Relaxed structures: Fm-3m Al(111) on Pbcn V2C(110)

11 cells of Al(111) on 2 of V2C(110), with [2-31] along [1-10]; the film is strained by +1.0% and −4.2% in the plane and +1.6% along its normal. The learned potential PET-MAD placed the film on the substrate, for up to three pairs of terminations. DFT then relaxed up to 6 Å on each side of the interface, with the rest of the substrate held and the rest of the film rigid, and the same atoms of each slab alone.

The interface (Al66C32V64), relaxed in r2SCAN+rVV10:
162
Lattice="0 7.2938 0 -9.9939 0 0 0 0 40.32" pbc="T T F"
C -6.128 1.884 6.737
C -1.131 1.884 6.737
C -6.364 5.527 6.737
C -1.367 5.527 6.737
V -5.502 0.021 6.858
V -0.505 0.021 6.858
V -6.992 3.667 6.856
V -1.995 3.667 6.856
C -8.759 0.598 7.52
C -3.762 0.598 7.52
C -8.729 4.245 7.521
C -3.732 4.245 7.521
V -9.534 2.433 7.689
V -4.537 2.433 7.689
V -7.954 6.079 7.69
V -2.957 6.079 7.69
V -7.108 1.327 8.395
V -2.111 1.327 8.395
V -5.382 4.973 8.395
V -0.385 4.973 8.395
V -9.636 0.169 9.364
V -4.639 0.169 9.364
V -7.851 3.816 9.364
V -2.854 3.816 9.364
C -6.261 0.919 10.22
C -1.264 0.919 10.22
V -5.36 2.741 10.172
V -0.363 2.741 10.172
C -6.23 4.566 10.22
C -1.233 4.566 10.22
V -7.131 6.388 10.171
V -2.134 6.388 10.171
C -8.738 3.413 11.12
C -3.741 3.413 11.12
C -8.751 7.06 11.12
C -3.754 7.06 11.12
V -7.876 1.576 11.157
V -2.879 1.576 11.157
V -9.612 5.222 11.156
V -4.615 5.222 11.156
V -5.375 0.532 11.99
V -0.379 0.532 11.99
V -7.117 4.179 11.99
V -2.12 4.179 11.99
V -9.615 2.932 12.877
V -4.618 2.932 12.877
V -7.874 6.579 12.877
V -2.877 6.579 12.877
V -7.117 1.877 13.704
V -2.12 1.877 13.704
V -5.375 5.524 13.704
V -0.379 5.524 13.704
C -6.246 0.041 13.761
C -1.249 0.041 13.761
C -6.246 3.687 13.761
C -1.249 3.687 13.761
C -8.747 2.552 14.646
C -3.753 2.553 14.645
C -8.743 6.197 14.646
C -3.744 6.199 14.641
V -9.608 0.715 14.704
V -4.611 0.715 14.701
V -7.88 4.36 14.708
V -2.885 4.361 14.698
V -5.387 3.31 15.532
V -0.386 3.311 15.529
V -7.112 6.958 15.528
V -2.114 6.955 15.522
V -7.883 2.072 16.434
V -2.891 2.073 16.426
V -9.589 5.717 16.436
V -4.62 5.709 16.413
V -5.393 1.017 17.245
V -0.387 1.02 17.244
C -6.257 2.824 17.31
C -1.266 2.825 17.301
V -7.11 4.666 17.264
V -2.11 4.669 17.25
C -6.244 6.471 17.289
C -1.233 6.473 17.284
V -9.578 3.5 18.132
V -2.912 7.148 18.127
C -8.725 1.687 18.209
C -3.745 1.686 18.2
V -4.592 3.491 18.183
C -8.748 5.326 18.241
C -3.777 5.336 18.173
V -7.906 7.141 18.163
V -7.093 2.481 19.102
V -2.119 2.468 19.078
V -5.413 6.111 19.065
V -0.397 6.147 19.062
V -4.631 1.167 19.913
V -9.61 1.277 19.932
V -2.957 5.013 19.933
V -7.93 4.94 20.047
Al -0.443 3.933 20.548
Al -2.118 0.257 20.606
Al -7.121 0.16 20.654
Al -5.496 3.933 20.684
Al -3.145 2.828 21.594
Al -9.572 6.479 21.644
Al -8.063 2.718 21.662
Al -4.606 6.362 21.689
Al -5.543 1.636 22.242
Al -0.588 1.841 22.231
Al -2.029 5.344 22.262
Al -7.396 5.183 22.745
Al -4.871 4.269 23.688
Al -8.516 0.328 24.134
Al -2.147 3.551 24.217
Al -0.281 5.628 24.221
Al -5.874 6.891 24.201
Al -6.806 2.502 24.296
Al -9.374 3.08 24.296
Al -1.319 0.895 24.422
Al -4 1.64 24.353
Al -3.208 6.266 24.389
Al -4.29 0.068 26.596
Al -7.016 0.731 26.596
Al -9.741 1.394 26.596
Al -2.473 2.057 26.596
Al -5.199 2.72 26.596
Al -7.924 3.384 26.596
Al -0.656 4.047 26.596
Al -3.381 4.71 26.596
Al -6.107 5.373 26.596
Al -8.833 6.036 26.596
Al -1.564 6.699 26.596
Al -2.776 0.51 28.929
Al -5.501 1.173 28.929
Al -8.227 1.836 28.929
Al -0.959 2.5 28.929
Al -3.684 3.163 28.929
Al -6.41 3.826 28.929
Al -9.136 4.489 28.929
Al -1.867 5.152 28.929
Al -4.593 5.815 28.929
Al -7.319 6.478 28.929
Al -0.05 7.141 28.929
Al -8.5 0.269 31.256
Al -1.232 0.932 31.256
Al -3.957 1.595 31.256
Al -6.683 2.258 31.256
Al -9.408 2.921 31.256
Al -2.14 3.584 31.256
Al -4.866 4.247 31.256
Al -7.591 4.911 31.256
Al -0.323 5.574 31.256
Al -3.049 6.237 31.256
Al -5.774 6.9 31.256
Al -4.247 0.042 33.602
Al -6.972 0.705 33.602
Al -9.698 1.368 33.602
Al -2.43 2.031 33.602
Al -5.155 2.694 33.602
Al -7.881 3.357 33.602
Al -0.613 4.02 33.602
Al -3.338 4.683 33.602
Al -6.064 5.346 33.602
Al -8.789 6.009 33.602
Al -1.521 6.672 33.602

The strained slab of Fm-3m Al(111) alone (Al66), relaxed in r2SCAN+rVV10:
66
Lattice="0 7.2938 0 -9.9939 0 0 0 0 25.6" pbc="T T F"
Al -2.794 0.537 6.999
Al -5.52 1.2 6.997
Al -8.246 1.863 6.999
Al -0.977 2.526 6.999
Al -3.703 3.189 6.999
Al -6.428 3.853 6.999
Al -9.154 4.515 6.999
Al -1.886 5.178 6.999
Al -4.611 5.842 6.999
Al -7.337 6.505 7
Al -0.069 7.167 6.998
Al -8.535 0.274 9.336
Al -1.267 0.937 9.336
Al -3.992 1.601 9.336
Al -6.718 2.264 9.336
Al -9.443 2.927 9.336
Al -2.175 3.59 9.336
Al -4.901 4.253 9.336
Al -7.626 4.916 9.336
Al -0.358 5.579 9.336
Al -3.084 6.242 9.336
Al -5.809 6.905 9.336
Al -4.284 0.038 11.634
Al -7.01 0.701 11.634
Al -9.735 1.364 11.634
Al -2.467 2.027 11.634
Al -5.193 2.69 11.634
Al -7.918 3.353 11.634
Al -0.65 4.016 11.634
Al -3.376 4.679 11.634
Al -6.101 5.342 11.634
Al -8.827 6.005 11.634
Al -1.558 6.668 11.634
Al -2.77 0.48 13.967
Al -5.495 1.143 13.967
Al -8.221 1.806 13.967
Al -0.953 2.469 13.967
Al -3.678 3.132 13.967
Al -6.404 3.795 13.967
Al -9.13 4.458 13.967
Al -1.861 5.121 13.967
Al -4.587 5.784 13.967
Al -7.313 6.447 13.967
Al -0.044 7.111 13.967
Al -8.494 0.239 16.294
Al -1.226 0.902 16.294
Al -3.951 1.565 16.294
Al -6.677 2.228 16.294
Al -9.402 2.891 16.294
Al -2.134 3.554 16.294
Al -4.86 4.217 16.294
Al -7.585 4.88 16.294
Al -0.317 5.543 16.294
Al -3.043 6.206 16.294
Al -5.768 6.869 16.294
Al -4.241 0.011 18.64
Al -6.966 0.674 18.64
Al -9.692 1.337 18.64
Al -2.424 2 18.64
Al -5.149 2.663 18.64
Al -7.875 3.327 18.64
Al -0.607 3.99 18.64
Al -3.332 4.653 18.64
Al -6.058 5.316 18.64
Al -8.784 5.979 18.64
Al -1.515 6.642 18.64

The interface (Al66C32V64), relaxed in r2SCAN+rVV10:
162
Lattice="0 7.2938 0 -9.9939 0 0 0 0 40.32" pbc="T T F"
V -7.875 1.084 6.768
V -2.878 1.084 6.768
V -9.611 4.744 6.768
V -4.614 4.744 6.768
C -6.209 1.781 7.316
C -1.212 1.781 7.316
C -6.283 5.429 7.318
C -1.286 5.429 7.318
V -7.035 3.584 7.599
V -2.038 3.584 7.599
V -5.45 7.229 7.603
V -0.454 7.229 7.603
V -9.582 2.427 8.308
V -4.585 2.427 8.308
V -7.904 6.074 8.311
V -2.907 6.074 8.311
C -8.737 0.61 8.412
C -3.74 0.61 8.412
C -8.749 4.255 8.408
C -3.752 4.255 8.408
V -7.074 1.356 9.258
V -2.077 1.356 9.258
V -5.415 5.002 9.258
V -0.418 5.002 9.258
V -9.612 0.175 10.145
V -4.615 0.175 10.145
V -7.876 3.822 10.144
V -2.879 3.822 10.144
C -6.246 0.918 11.029
C -1.249 0.918 11.029
V -5.369 2.754 10.978
V -0.372 2.754 10.978
C -6.246 4.566 11.029
C -1.249 4.566 11.029
V -7.123 6.401 10.978
V -2.126 6.401 10.978
C -8.745 3.424 11.906
C -3.748 3.424 11.906
C -8.745 7.07 11.906
C -3.748 7.07 11.906
V -7.874 1.587 11.963
V -2.877 1.587 11.963
V -9.615 5.233 11.963
V -4.618 5.233 11.963
V -5.375 0.532 12.791
V -0.379 0.532 12.791
V -7.117 4.179 12.791
V -2.12 4.179 12.791
V -9.615 2.932 13.677
V -4.618 2.932 13.677
V -7.874 6.579 13.677
V -2.877 6.579 13.677
V -7.117 1.877 14.505
V -2.12 1.877 14.505
V -5.375 5.524 14.505
V -0.379 5.524 14.505
C -6.246 0.041 14.562
C -1.249 0.041 14.562
C -6.246 3.687 14.562
C -1.249 3.687 14.562
C -8.743 2.55 15.447
C -3.751 2.563 15.448
C -8.749 6.198 15.447
C -3.748 6.207 15.442
V -9.614 0.718 15.505
V -4.614 0.726 15.498
V -7.876 4.366 15.504
V -2.881 4.372 15.497
V -5.378 3.318 16.343
V -0.369 3.315 16.337
V -7.126 6.967 16.324
V -2.122 6.965 16.334
V -7.838 2.043 17.199
V -2.815 2.087 17.185
V -9.639 5.679 17.199
V -4.669 5.699 17.177
V -5.327 1.01 18.027
V -2.169 4.643 18.043
V -0.366 0.974 18.059
C -6.235 2.79 18.13
C -1.211 2.816 18.105
V -7.119 4.623 18.054
C -1.255 6.427 18.1
C -6.288 6.469 18.053
C -8.721 1.622 18.945
C -3.691 1.746 18.922
C -3.82 5.36 18.939
V -9.549 3.432 19.037
C -8.764 5.262 18.976
V -7.931 7.067 19.046
V -2.891 7.162 18.979
V -4.643 3.503 19.139
V -5.408 6.201 19.781
V -7.072 2.196 19.857
V -2.102 2.494 19.866
V -0.392 5.979 19.863
Al -4.534 1.166 20.671
Al -9.599 1.276 20.739
Al -7.616 4.725 20.674
Al -2.82 5.077 20.658
Al -1.967 0.283 21.523
Al -0.445 3.781 21.647
Al -6.969 0.132 21.7
Al -6.051 2.863 22.097
Al -3.231 2.995 22.164
Al -5.078 5.36 22.169
Al -9.461 6.321 22.186
Al -9.858 1.049 24.041
Al -8.975 3.697 24.096
Al -2.598 0.37 24.166
Al -7.189 1.671 24.273
Al -4.477 2.295 24.349
Al -1.636 3.003 24.319
Al -6.277 4.32 24.327
Al -3.471 4.996 24.26
Al -7.998 6.349 24.293
Al -5.33 6.992 24.287
Al -0.818 5.655 24.362
Al -8.358 0.599 26.598
Al -5.633 1.262 26.598
Al -2.907 1.925 26.598
Al -0.181 2.588 26.598
Al -7.45 3.251 26.598
Al -4.724 3.914 26.598
Al -1.998 4.577 26.598
Al -9.267 5.24 26.598
Al -6.541 5.904 26.598
Al -3.816 6.566 26.598
Al -1.09 7.23 26.598
Al -6.844 0.157 28.93
Al -4.118 0.82 28.93
Al -1.393 1.483 28.93
Al -8.661 2.146 28.93
Al -5.935 2.809 28.93
Al -3.21 3.472 28.93
Al -0.484 4.135 28.93
Al -7.753 4.798 28.93
Al -5.027 5.461 28.93
Al -2.301 6.125 28.93
Al -9.57 6.787 28.93
Al -2.574 0.398 31.258
Al -9.842 1.061 31.258
Al -7.117 1.724 31.258
Al -4.391 2.387 31.258
Al -1.666 3.05 31.258
Al -8.934 3.713 31.258
Al -6.208 4.377 31.258
Al -3.483 5.04 31.258
Al -0.757 5.703 31.258
Al -8.025 6.366 31.258
Al -5.3 7.029 31.258
Al -8.315 0.625 33.603
Al -5.589 1.288 33.603
Al -2.864 1.952 33.603
Al -0.138 2.615 33.603
Al -7.406 3.278 33.603
Al -4.681 3.941 33.603
Al -1.955 4.604 33.603
Al -9.223 5.267 33.603
Al -6.498 5.93 33.603
Al -3.772 6.593 33.603
Al -1.047 7.256 33.603

The interface (Al66C32V64), relaxed in r2SCAN+rVV10:
162
Lattice="0 7.2938 0 -9.9939 0 0 0 0 40.32" pbc="T T F"
V -9.929 2.367 6.785
V -4.932 2.367 6.785
V -7.561 6.012 6.783
V -2.564 6.012 6.783
V -7.926 0.983 7.494
V -2.929 0.983 7.494
V -9.561 4.63 7.494
V -4.564 4.63 7.494
C -6.252 1.765 8.148
C -1.255 1.765 8.148
C -6.238 5.414 8.147
C -1.241 5.414 8.147
V -7.156 3.602 8.159
V -2.159 3.602 8.159
V -5.329 7.248 8.159
V -0.332 7.248 8.159
C -8.735 0.63 9.226
C -3.738 0.63 9.226
V -9.624 2.442 9.184
V -4.627 2.442 9.184
C -8.75 4.274 9.224
C -3.753 4.274 9.224
V -7.864 6.09 9.185
V -2.867 6.09 9.185
V -7.074 1.405 10.02
V -2.077 1.405 10.02
V -5.415 5.049 10.018
V -0.418 5.049 10.018
V -9.631 0.157 10.936
V -4.634 0.157 10.936
V -7.857 3.804 10.936
V -2.86 3.804 10.936
C -6.25 0.923 11.804
C -1.254 0.923 11.804
V -5.374 2.755 11.779
V -0.377 2.755 11.779
C -6.241 4.571 11.804
C -1.244 4.571 11.804
V -7.118 6.402 11.779
V -2.121 6.402 11.779
V -7.874 1.587 12.744
V -2.877 1.587 12.744
C -8.745 3.424 12.687
C -3.748 3.424 12.687
V -9.615 5.233 12.744
V -4.618 5.233 12.744
C -8.745 7.07 12.687
C -3.748 7.07 12.687
V -5.375 0.532 13.572
V -0.379 0.532 13.572
V -7.117 4.179 13.572
V -2.12 4.179 13.572
V -9.615 2.932 14.458
V -4.618 2.932 14.458
V -7.874 6.579 14.458
V -2.877 6.579 14.458
C -6.245 0.045 15.34
C -1.25 0.045 15.344
V -7.113 1.879 15.286
V -2.113 1.883 15.289
C -6.243 3.691 15.34
C -1.244 3.692 15.344
V -5.376 5.529 15.287
V -0.381 5.528 15.286
C -8.737 2.557 16.223
C -3.74 2.557 16.225
C -8.75 6.201 16.23
C -3.748 6.205 16.224
V -9.623 0.719 16.301
V -4.624 0.721 16.302
V -7.861 4.368 16.301
V -2.867 4.369 16.295
V -5.357 3.322 17.098
V -0.355 3.323 17.104
V -7.127 6.965 17.099
V -2.13 6.967 17.104
V -7.855 2.035 17.975
V -2.852 2.051 17.985
V -9.607 5.679 17.997
V -4.627 5.695 17.981
V -5.373 0.973 18.815
V -0.402 0.977 18.817
C -6.219 2.781 18.842
V -7.097 4.617 18.813
V -2.081 4.638 18.824
C -1.221 2.791 18.861
C -6.267 6.436 18.854
C -1.252 6.44 18.854
C -8.769 1.591 19.773
C -3.739 1.65 19.798
V -9.568 3.408 19.807
V -4.57 3.446 19.777
C -8.722 5.233 19.84
C -3.707 5.273 19.762
V -7.933 7.061 19.787
V -2.904 7.102 19.817
Al -7.068 2.339 20.615
Al -5.385 6.032 20.62
Al -0.412 5.973 20.647
Al -2.055 2.466 20.688
Al -2.897 4.934 21.648
Al -4.484 1.186 21.687
Al -9.484 1.497 21.748
Al -8.016 4.753 21.737
Al -7.111 0.082 22.183
Al -1.874 0.212 22.191
Al -5.413 3.778 22.198
Al -2.363 2.81 23.53
Al -9.657 3.511 24.071
Al -1.438 5.479 24.12
Al -8.732 6.137 24.129
Al -7.815 1.56 24.246
Al -0.519 0.886 24.327
Al -5.038 2.177 24.292
Al -6.909 4.172 24.303
Al -4.076 4.818 24.271
Al -3.271 0.203 24.358
Al -5.916 6.805 24.355
Al -8.978 0.454 26.581
Al -6.253 1.117 26.581
Al -3.527 1.78 26.581
Al -0.801 2.443 26.581
Al -8.07 3.106 26.581
Al -5.344 3.769 26.581
Al -2.618 4.432 26.581
Al -9.887 5.095 26.581
Al -7.161 5.758 26.581
Al -4.436 6.421 26.581
Al -1.71 7.084 26.581
Al -7.464 0.011 28.913
Al -4.738 0.674 28.913
Al -2.013 1.338 28.913
Al -9.281 2.001 28.913
Al -6.556 2.664 28.913
Al -3.83 3.327 28.913
Al -1.104 3.99 28.913
Al -8.373 4.653 28.913
Al -5.647 5.316 28.913
Al -2.921 5.979 28.913
Al -0.196 6.642 28.913
Al -3.194 0.253 31.241
Al -0.469 0.916 31.241
Al -7.737 1.579 31.241
Al -5.011 2.242 31.241
Al -2.286 2.905 31.241
Al -9.554 3.568 31.241
Al -6.828 4.231 31.241
Al -4.103 4.894 31.241
Al -1.377 5.557 31.241
Al -8.645 6.22 31.241
Al -5.92 6.883 31.241
Al -8.935 0.48 33.587
Al -6.209 1.143 33.587
Al -3.484 1.806 33.587
Al -0.758 2.469 33.587
Al -8.026 3.132 33.587
Al -5.301 3.795 33.587
Al -2.575 4.458 33.587
Al -9.844 5.122 33.587
Al -7.118 5.785 33.587
Al -4.392 6.448 33.587
Al -1.667 7.111 33.587
